Relaxed structures from a DFT study of these cases:
- the sublimation Cu4(C3H5O2)4(s) → Cu4(C3H5O2)4(g) (C3H5O2 has SMILES CCC(=O)[O-]); molecular crystal, 2 formula units per primitive cell, an ordered model of a disordered crystal
- the sublimation 1/4 Cu4(C3H5O2)4(s) → CuC3H5O2(g) (C3H5O2 has SMILES CCC(=O)[O-]); molecular crystal, 2 formula units per primitive cell, an ordered model of a disordered crystal
- solid Cu4(C3H5O2)4 (C3H5O2 has SMILES CCC(=O)[O-]); molecular crystal, 2 formula units per primitive cell, an ordered model of a disordered crystal
- gaseous Cu4(C3H5O2)4 (C3H5O2 has SMILES CCC(=O)[O-]); 2 formula units per primitive cell, an ordered model of a disordered crystal
- gaseous CuC3H5O2, the monomer of Cu4(C3H5O2)4 (C3H5O2 has SMILES CCC(=O)[O-]); 2 formula units per primitive cell, an ordered model of a disordered crystal

They can include metastable forms, forms that only their symmetry keeps from distorting, and reference structures, such as a clean host or a free molecule. Many lattices were held, and may come from another functional.

The crystal (Cu4(C3H5O2)4), relaxed in rev-vdW-DF2 with the lattice free:
{"group": "P-1", "cell": {"a": 7.498, "b": 8.881, "c": 13.154, "alpha": 99.05, "beta": 105.84, "gamma": 90.66}, "sites": [["C", "2i", 0.0008, 0.1924, 0.7568], ["C", "2i", 0.0183, 0.7515, 0.1326], ["C", "2i", 0.0205, 0.705, 0.6171], ["C", "2i", 0.0414, 0.7511, 0.7358], ["C", "2i", 0.1252, 0.7341, 0.3314], ["C", "2i", 0.1448, 0.2212, 0.4503], ["C", "2i", 0.4078, 0.5358, 0.8357], ["C", "2i", 0.4117, 0.9983, 0.6375], ["C", "2i", 0.4214, 0.4357, 0.7342], ["C", "2i", 0.4248, 0.9692, 0.1613], ["C", "2i", 0.4457, 0.058, 0.2718], ["C", "2i", 0.4904, 0.5161, 0.6565], ["Cu", "2i", 0.092, 0.2492, 0.0873], ["Cu", "2i", 0.2135, 0.6154, 0.9914], ["Cu", "2i", 0.233, 0.8979, 0.9426], ["Cu", "2i", 0.4611, 0.2406, 0.9853], ["H", "2i", 0.0013, 0.4206, 0.4027], ["H", "2i", 0.0279, 0.9328, 0.2575], ["H", "2i", 0.0972, 0.6093, 0.3155], ["H", "2i", 0.1039, 0.7802, 0.4098], ["H", "2i", 0.1254, 0.0955, 0.4333], ["H", "2i", 0.1486, 0.2075, 0.761], ["H", "2i", 0.1499, 0.7378, 0.6002], ["H", "2i", 0.1602, 0.2576, 0.5362], ["H", "2i", 0.2724, 0.7559, 0.3367], ["H", "2i", 0.274, 0.9992, 0.652], ["H", "2i", 0.2746, 0.254, 0.4336], ["H", "2i", 0.2846, 0.376, 0.6956], ["H", "2i", 0.307, 0.061, 0.2852], ["H", "2i", 0.3719, 0.4262, 0.3048], ["H", "2i", 0.3936, 0.6007, 0.6246], ["H", "2i", 0.4019, 0.9235, 0.5606], ["H", "2i", 0.4497, 0.115, 0.6294], ["H", "2i", 0.4817, 0.6519, 0.2382], ["H", "2i", 0.4821, 0.1768, 0.2665], ["H", "2i", 0.4987, 0.5682, 0.4123], ["O", "2i", 0.0921, 0.2919, 0.2305], ["O", "2i", 0.1085, 0.2129, 0.9463], ["O", "2i", 0.1588, 0.677, 0.1231], ["O", "2i", 0.1862, 0.8322, 0.7932], ["O", "2i", 0.2672, 0.5081, 0.8688], ["O", "2i", 0.2876, 0.0001, 0.0859], ["O", "2i", 0.4553, 0.1269, 0.852], ["O", "2i", 0.4609, 0.363, 0.1156]]}

A free molecule (12 C, 4 Cu, 20 H and 8 O atoms), relaxed in rev-vdW-DF2:
44
pbc="F F F"
H -3.665 -0.601 3.114
H -3.567 -0.604 4.894
H -2.884 -1.956 3.95
H 4.986 -0.261 -1.225
H 5.246 -0.513 -2.97
H 3.904 -1.331 -2.129
H 2.707 -3.648 -2.345
H 1.28 -4.603 -2.779
H 2.449 -4.134 -4.04
H -3.757 4.021 2.997
H -2.543 4.581 1.816
H -2.103 3.355 3.019
H -1.816 0.956 3.976
H -1.055 -0.42 4.765
H 4.149 1.727 -2.583
H 3.089 0.672 -3.494
H 1.822 -1.714 -3.767
H 0.406 -2.662 -4.171
H -4.161 2.971 0.741
H -3.777 1.737 1.936
O -1.051 -1.561 2.097
O 1.719 2.049 -1.723
O 0.451 -2.626 -1.099
O -1.313 2.902 0.196
O -0.081 0.485 2.263
O 2.328 0.204 -0.547
O -0.137 -0.82 -2.344
O -2.353 0.887 0.091
C -0.887 -0.425 2.66
C 2.461 1.028 -1.514
C 0.443 -1.949 -2.183
C -2.255 2.094 0.501
C -3.029 -0.868 3.972
C 4.479 -0.397 -2.191
C 1.945 -3.799 -3.122
C -2.915 3.706 2.364
C -1.692 -0.135 3.908
C 3.575 0.788 -2.51
C 1.167 -2.515 -3.385
C -3.357 2.604 1.404
Cu -0.277 -1.969 0.469
Cu 0.186 2.356 -0.737
Cu 0.968 0.325 0.727
Cu -1.082 0.062 -0.999

A free molecule (12 C, 4 Cu, 20 H and 8 O atoms), relaxed in rev-vdW-DF2:
44
pbc="F F F"
H -4.416 0.195 -2.443
H -4.352 1.16 -3.94
H -3.514 1.719 -2.468
H -0.347 -3.057 4.005
H 1.135 -3.093 4.995
H 1.237 -3.087 3.215
H 2.797 -4.137 1.421
H 4.038 -3.979 0.167
H 4.519 -4.078 1.881
H -2.542 5.266 -2.529
H -1.869 5.282 -0.878
H -3.008 4.011 -1.352
H -2.773 -0.799 -4.12
H -1.885 0.711 -4.159
H 0.184 -0.757 4.97
H 1.757 -0.787 4.201
H 3.461 -1.843 2.339
H 4.671 -1.693 1.08
H -0.177 4.392 -2.554
H -1.3 3.141 -3.047
O -0.607 -1.087 -2.723
O 0.107 0.786 2.887
O 2.078 -2.212 -0.461
O -0.852 2.948 0.059
O -1.945 -0.083 -1.187
O -0.241 -1.23 1.904
O 2.498 -0.238 0.577
O 0.452 2.01 -1.544
C -1.631 -0.397 -2.384
C 0.15 -0.492 2.87
C 2.678 -1.492 0.406
C -0.434 2.841 -1.142
C -3.771 0.833 -3.065
C 0.686 -2.687 4.077
C 3.767 -3.675 1.187
C -2.174 4.632 -1.709
C -2.521 0.084 -3.509
C 0.724 -1.163 4.098
C 3.695 -2.158 1.308
C -1.012 3.77 -2.188
Cu 0.703 -1.552 -1.507
Cu -0.343 1.769 1.389
Cu -0.918 -0.552 0.301
Cu 1.296 0.779 -0.425

A free molecule (3 C, 1 Cu, 5 H and 2 O atoms), relaxed in rev-vdW-DF2:
11
pbc="F F F"
H -0.564 -1.551 1.015
H 0.626 -1.806 -0.273
H 1.174 -1.581 1.41
H 0.351 0.804 1.379
H 1.529 0.546 0.106
O -0.513 2.068 -0.742
Cu -1.92 1.733 -2.156
O -1.187 0.006 -1.266
C -0.452 0.794 -0.579
C 0.435 -1.26 0.661
C 0.522 0.246 0.444

A free molecule (3 C, 1 Cu, 5 H and 2 O atoms), relaxed in rev-vdW-DF2:
11
pbc="F F F"
H -0.77 0.595 1.671
H -1.885 0.277 0.331
H -1.578 -0.99 1.548
H 0.811 -1.189 0.767
H -0.292 -1.505 -0.559
O 0.378 1.548 -0.683
Cu 1.913 1.877 -2.038
O 1.741 -0.049 -1.437
C 0.754 0.327 -0.705
C -1.114 -0.177 0.969
C 0.042 -0.714 0.135
